Relaxed structures from a DFT study of the reaction SiH2I2(g) → SiH2I* + I* (dissociative adsorption) at two bonded surface atoms (bare Ge and bare Ge) on otherwise H-covered Ge(110)

They can include metastable forms and reference structures, such as a clean host or a free molecule. Learned potentials proposed many of the starting structures, and made any amorphous part.

A slab (Ge60H24I2Si), relaxed in r2SCAN+rVV10 with the first 24 atoms held:
87
Lattice="12.0007 0 0 0 11.3144 0 0 0 27.5" pbc="T T F"
H 0 0.889 6
H 4 0.889 6
H 8.001 0.889 6
H 2 3.354 6
H 6 3.354 6
H 10.001 3.354 6
H 0 6.546 6
H 4 6.546 6
H 8.001 6.546 6
H 2 9.011 6
H 6 9.011 6
H 10.001 9.011 6
Ge 0 0 7.257
Ge 4 0 7.257
Ge 8.001 0 7.257
Ge 2 4.243 7.257
Ge 6 4.243 7.257
Ge 10.001 4.243 7.257
Ge 0 5.657 7.257
Ge 4 5.657 7.257
Ge 8.001 5.657 7.257
Ge 2 9.9 7.257
Ge 6 9.9 7.257
Ge 10.001 9.9 7.257
Ge 4.006 1.414 9.234
Ge 7.993 1.411 9.242
Ge 11.997 1.415 9.234
Ge 1.999 2.817 9.226
Ge 6 2.834 9.239
Ge 9.997 2.826 9.237
Ge 0.002 7.078 9.232
Ge 4.002 7.074 9.241
Ge 8.002 7.074 9.236
Ge 2.004 8.486 9.238
Ge 6.002 8.484 9.237
Ge 10.001 8.49 9.239
Ge 0.011 0.005 11.229
Ge 5.998 4.248 11.231
Ge 2.009 4.259 11.2
Ge 9.998 4.251 11.221
Ge 0.001 5.666 11.226
Ge 4.003 5.673 11.249
Ge 7.997 5.665 11.23
Ge 2.009 9.899 11.232
Ge 5.992 9.875 11.245
Ge 10.002 9.91 11.23
Ge 4.009 11.311 11.223
Ge 7.99 11.313 11.243
Ge 0.002 1.434 13.217
Ge 4.037 1.417 13.207
Ge 7.991 1.43 13.228
Ge 2.032 2.82 13.206
Ge 10.002 2.834 13.209
Ge 6.007 2.87 13.244
Ge 7.993 7.064 13.234
Ge 11.997 7.106 13.204
Ge 5.967 8.444 13.244
Ge 2.014 8.495 13.235
Ge 9.978 8.495 13.221
Ge 3.951 6.99 13.319
Ge 2.227 4.589 14.874
Ge 5.926 4.324 15.205
Ge 10.018 4.261 15.177
Ge 0.04 5.633 15.171
Ge 7.998 5.623 15.198
Ge 2.004 9.938 15.208
Ge 5.999 9.906 15.194
Ge 9.995 9.926 15.19
Ge 4.014 11.312 15.185
Ge 7.993 11.305 15.193
Ge 11.996 11.311 15.18
Ge 4.088 5.96 15.658
H 4.042 0.921 16.418
H 11.958 0.917 16.42
H 6.04 3.373 16.421
H 10.033 3.359 16.426
H 0.087 6.538 16.419
H 8.042 6.543 16.436
H 10.013 9.036 16.447
H 7.986 0.874 16.455
H 1.998 9.05 16.466
H 5.999 9.039 16.467
H 2.113 2.921 16.601
H 0.043 3.087 17.886
Si 1.506 2.932 17.975
I 2.033 0.824 19.072
I 2.444 4.834 19.159

A slab (Ge60H24I2Si), relaxed in r2SCAN+rVV10 with the first 24 atoms held:
87
Lattice="12.0007 0 0 0 11.3144 0 0 0 27.5" pbc="T T F"
H 0 0.889 6
H 4 0.889 6
H 8.001 0.889 6
H 2 3.354 6
H 6 3.354 6
H 10.001 3.354 6
H 0 6.546 6
H 4 6.546 6
H 8.001 6.546 6
H 2 9.011 6
H 6 9.011 6
H 10.001 9.011 6
Ge 0 0 7.257
Ge 4 0 7.257
Ge 8.001 0 7.257
Ge 2 4.243 7.257
Ge 6 4.243 7.257
Ge 10.001 4.243 7.257
Ge 0 5.657 7.257
Ge 4 5.657 7.257
Ge 8.001 5.657 7.257
Ge 2 9.9 7.257
Ge 6 9.9 7.257
Ge 10.001 9.9 7.257
Ge 4.004 1.415 9.236
Ge 7.993 1.415 9.237
Ge 11.999 1.415 9.236
Ge 1.999 2.82 9.235
Ge 5.998 2.832 9.236
Ge 9.998 2.825 9.236
Ge 0.002 7.076 9.23
Ge 4.001 7.07 9.242
Ge 8.001 7.073 9.237
Ge 2.004 8.486 9.236
Ge 6 8.484 9.236
Ge 10.001 8.488 9.237
Ge 0.01 0.007 11.232
Ge 4.008 0.002 11.229
Ge 7.99 0.006 11.235
Ge 2.008 4.25 11.223
Ge 5.996 4.239 11.229
Ge 9.999 4.244 11.223
Ge 0 5.66 11.218
Ge 4.003 5.665 11.247
Ge 7.996 5.654 11.225
Ge 2.009 9.904 11.226
Ge 5.996 9.883 11.238
Ge 9.997 9.917 11.221
Ge 0 1.426 13.232
Ge 4.031 1.413 13.227
Ge 7.991 1.426 13.228
Ge 2.025 2.819 13.24
Ge 10.001 2.831 13.217
Ge 6.004 2.862 13.246
Ge 7.994 7.054 13.225
Ge 11.991 7.116 13.176
Ge 5.976 8.443 13.224
Ge 2.017 8.486 13.212
Ge 9.971 8.492 13.198
Ge 3.967 7 13.3
Ge 2.189 4.585 14.938
Ge 0.012 5.676 15.14
Ge 5.917 4.331 15.194
Ge 10.024 4.267 15.178
Ge 7.996 5.619 15.196
Ge 2.004 9.909 15.193
Ge 6.007 9.884 15.184
Ge 9.986 9.902 15.177
Ge 4.018 11.278 15.189
Ge 7.992 11.292 15.187
Ge 11.991 11.275 15.178
Ge 4.094 5.988 15.608
H 11.949 0.843 16.447
H 4.05 0.852 16.447
H 6.016 3.382 16.416
H 10.077 3.38 16.439
H 8.035 6.541 16.433
H 0.041 6.574 16.392
H 1.995 9.014 16.448
H 9.999 9.005 16.431
H 7.99 0.856 16.454
H 6.012 9.011 16.454
I 1.739 2.964 17.54
H 4.404 4.642 18.279
Si 3.098 4.488 18.945
I 2.027 6.639 19.232
H 3.188 3.8 20.247
